Relaxed point defects in LiCd2TlTe4 (I-42m)

Each is one defect in a periodic cell, named by the atoms that it adds and removes. Nearby atoms may have rearranged, and its site needn't be the most stable one. Unless it was free, the lattice is the bulk crystal's, which may come from another functional.

Cd in place of one Li atom (Cd33Li15Te64Tl16, charge +1), relaxed in r2SCAN+rVV10:
128
Lattice="12.9668 12.9668 0 -12.9668 12.9668 0 0 12.9668 12.9769" pbc="T T T"
Cd 0.002 0.003 0.002
Li 6.485 6.497 -0.001
Tl -3.239 9.719 0.004
Tl 3.239 16.194 0.003
Tl 9.668 16.251 0.056
Tl 3.299 22.624 0.055
Te -1.556 4.941 1.594
Te -4.923 8.042 1.603
Te 1.563 8.044 1.607
Te -8.024 11.41 1.594
Te -1.553 11.41 1.589
Te 4.925 11.406 1.589
Te -4.919 14.525 1.607
Te 1.561 14.523 1.609
Te 8.026 14.519 1.615
Te -8.029 17.9 1.611
Te -1.556 17.885 1.589
Te 4.928 17.892 1.585
Te -4.929 21 1.63
Te 1.558 20.991 1.613
Te -1.627 24.309 1.642
Te -11.341 14.595 1.651
Cd 3.238 6.489 3.25
Cd -0.008 9.721 3.237
Cd 6.463 9.726 3.249
Cd -3.234 12.96 3.237
Cd 3.246 12.96 3.238
Cd -6.475 16.195 3.25
Cd -0.005 16.2 3.239
Cd -3.223 19.435 3.249
Cd 9.7 13 3.284
Cd 6.462 16.213 3.255
Cd 12.919 16.232 3.277
Cd 3.259 19.429 3.255
Cd 9.718 19.459 3.255
Cd 0.04 22.663 3.279
Cd 6.49 22.675 3.254
Cd 3.277 25.891 3.278
Te -1.683 8.167 4.894
Te -4.801 11.287 4.875
Te 1.684 11.276 4.871
Te 4.794 14.643 4.895
Te -8.165 14.651 4.899
Te -1.693 14.653 4.889
Te -11.287 17.768 4.88
Te -4.801 17.768 4.881
Te 1.675 17.763 4.877
Te 8.163 17.765 4.878
Te -8.17 21.132 4.901
Te -1.683 21.132 4.897
Te 4.796 21.132 4.896
Te -4.809 24.245 4.883
Te 1.679 24.257 4.899
Te -1.683 27.614 4.915
Li -3.249 9.731 6.475
Li 3.24 9.737 6.486
Tl -0.001 12.957 6.452
Li -9.725 16.221 6.484
Li -3.239 16.222 6.487
Li 3.248 16.226 6.476
Li 9.719 16.225 6.492
Tl -6.481 19.44 6.489
Tl 0.009 19.443 6.488
Tl 6.482 19.439 6.488
Tl 12.958 19.439 6.488
Li -3.238 22.704 6.484
Li 3.25 22.7 6.492
Tl -6.487 25.928 6.491
Tl -0.001 25.926 6.524
Tl 6.486 25.917 6.49
Te -1.678 11.285 8.075
Te -4.796 14.65 8.076
Te 1.684 14.646 8.056
Te -8.162 17.765 8.094
Te -1.676 17.77 8.095
Te 4.802 17.765 8.097
Te -11.28 21.128 8.076
Te -4.793 21.133 8.076
Te 1.684 21.14 8.079
Te 8.17 21.132 8.077
Te -8.162 24.245 8.097
Te -1.684 24.243 8.104
Te 4.801 24.254 8.099
Te -4.794 27.61 8.079
Te 1.692 27.621 8.085
Te -1.677 30.727 8.098
Cd 3.258 12.999 9.695
Cd 0.053 16.233 9.698
Cd 9.704 19.426 9.719
Cd -3.237 19.455 9.728
Cd 3.249 19.463 9.72
Cd -6.463 22.692 9.728
Cd 0.008 22.688 9.74
Cd 6.476 22.675 9.72
Cd 12.928 22.653 9.695
Cd -3.246 25.927 9.738
Cd 3.233 25.927 9.738
Cd 9.698 25.89 9.699
Cd -6.465 29.177 9.72
Cd 0.006 29.167 9.738
Cd 6.48 29.16 9.727
Cd 3.227 32.398 9.727
Te -1.619 14.594 11.325
Te -8.037 20.999 11.346
Te -11.345 24.305 11.333
Te -4.935 17.898 11.366
Te 1.557 17.91 11.38
Te -1.563 21.013 11.368
Te 4.923 21.01 11.373
Te -4.925 24.373 11.386
Te 1.554 24.377 11.387
Te 8.025 24.378 11.377
Te -8.03 27.485 11.359
Te -1.56 27.489 11.366
Te 4.918 27.492 11.366
Te -4.931 30.854 11.39
Te 1.557 30.854 11.386
Te -1.561 33.955 11.362
Tl 3.301 16.256 12.92
Tl 9.667 22.625 12.919
Li -6.484 19.462 12.972
Li -0.001 19.477 12.974
Tl 3.237 22.685 12.974
Li -6.469 25.946 12.973
Li 0 25.947 12.974
Li 6.468 25.945 12.972
Tl -3.238 29.16 12.974
Li 0 32.413 12.974
